Relaxed structures: Ca(OH)2 on BiTeBr

In the stack, the two sheets are strained by up to about 3% to share a cell.

The stack (Bi3Br3Ca4H8O8Te3), relaxed in r2SCAN+rVV10:
29
Lattice="7.29 0 0 3.645 6.3133 0 0 0 24.1365" pbc="T T F"
Te 4.86 0.001 6.962
Te 1.214 2.103 6.962
Te 4.859 4.208 6.963
Bi 7.292 4.21 8.743
Bi 3.642 2.104 8.752
Bi 3.644 6.312 8.75
Br 6.079 2.12 10.606
Br 9.713 4.207 10.63
Br 6.077 6.301 10.622
H 3.958 4.379 12.947
H 7.6 4.379 12.942
H 2.13 1.228 12.952
H 5.774 1.215 12.962
O 2.133 1.23 13.916
O 5.776 1.216 13.925
O 3.961 4.381 13.91
O 7.6 4.38 13.906
Ca 0.311 0.17 15.031
Ca 3.954 0.17 15.031
Ca 2.133 3.328 15.029
Ca 5.778 3.326 15.03
O 3.955 2.275 16.156
O 7.601 2.275 16.156
O 5.778 5.43 16.156
O 9.423 5.43 16.156
H 3.954 2.274 17.12
H 7.599 2.274 17.119
H 5.777 5.431 17.119
H 9.422 5.43 17.119
